Relaxed crystal structures

Ca4VO5 (R-3m), relaxed in r2SCAN:
{"group": "R-3m", "cell": {"a": 3.323, "c": 40.167}, "sites": [["V", "3a", 0, 0, 0], ["Ca", "6c", 0, 0, 0.2015], ["Ca", "6c", 0, 0, 0.3955], ["O", "6c", 0, 0, 0.097], ["O", "6c", 0, 0, 0.3056], ["O", "3b", 0, 0, 0.5]]}

Ca4VO5 (R-3m), relaxed in r2SCANh:
{"group": "R-3m", "cell": {"a": 3.322, "c": 40.13}, "sites": [["V", "3a", 0, 0, 0], ["Ca", "6c", 0, 0, 0.2015], ["Ca", "6c", 0, 0, 0.3956], ["O", "6c", 0, 0, 0.0971], ["O", "6c", 0, 0, 0.3054], ["O", "3b", 0, 0, 0.5]]}

NaCaCrVO4 (P2/m), relaxed in r2SCAN:
{"group": "P2/m", "cell": {"a": 5.357, "b": 3.083, "c": 5.531, "beta": 108.72}, "sites": [["V", "1a", 0, 0, 0], ["Cr", "1e", 0.5, 0.5, 0], ["Na", "1f", 0, 0.5, 0.5], ["Ca", "1g", 0.5, 0, 0.5], ["O", "2m", 0.7226, 0, 0.2059], ["O", "2n", 0.2538, 0.5, 0.215]]}

CaScVO4 (Pnma), relaxed in r2SCAN:
{"group": "Pnma", "cell": {"a": 9.392, "b": 3.081, "c": 10.811}, "sites": [["Ca", "4c", 0.7561, 0.25, 0.6555], ["Sc", "4c", 0.414, 0.25, 0.1066], ["V", "4c", 0.4383, 0.25, 0.6106], ["O", "4c", 0.1981, 0.25, 0.1667], ["O", "4c", 0.1204, 0.25, 0.4729], ["O", "4c", 0.5303, 0.25, 0.7763], ["O", "4c", 0.4175, 0.25, 0.4296]]}

Ca4VO5 (C2/m), relaxed in r2SCAN:
{"group": "C2/m", "cell": {"a": 10.954, "b": 3.317, "c": 8.099, "beta": 119.26}, "sites": [["V", "2a", 0, 0, 0], ["Ca", "4i", 0.4013, 0, 0.6076], ["Ca", "4i", 0.7988, 0, 0.1948], ["O", "4i", 0.1947, 0, 0.2876], ["O", "4i", 0.4075, 0, 0.0914], ["O", "2c", 0, 0, 0.5]]}

Ca4VO5 (R-3m), relaxed in r2SCAN:
{"group": "R-3m", "cell": {"a": 3.337, "c": 79.872}, "sites": [["V", "6c", 0, 0, 0.3463], ["Ca", "6c", 0, 0, 0.0443], ["Ca", "6c", 0, 0, 0.1492], ["Ca", "6c", 0, 0, 0.2541], ["Ca", "6c", 0, 0, 0.4475], ["O", "3a", 0, 0, 0], ["O", "6c", 0, 0, 0.0967], ["O", "6c", 0, 0, 0.2016], ["O", "6c", 0, 0, 0.3063], ["O", "6c", 0, 0, 0.3951], ["O", "3b", 0, 0, 0.5]]}
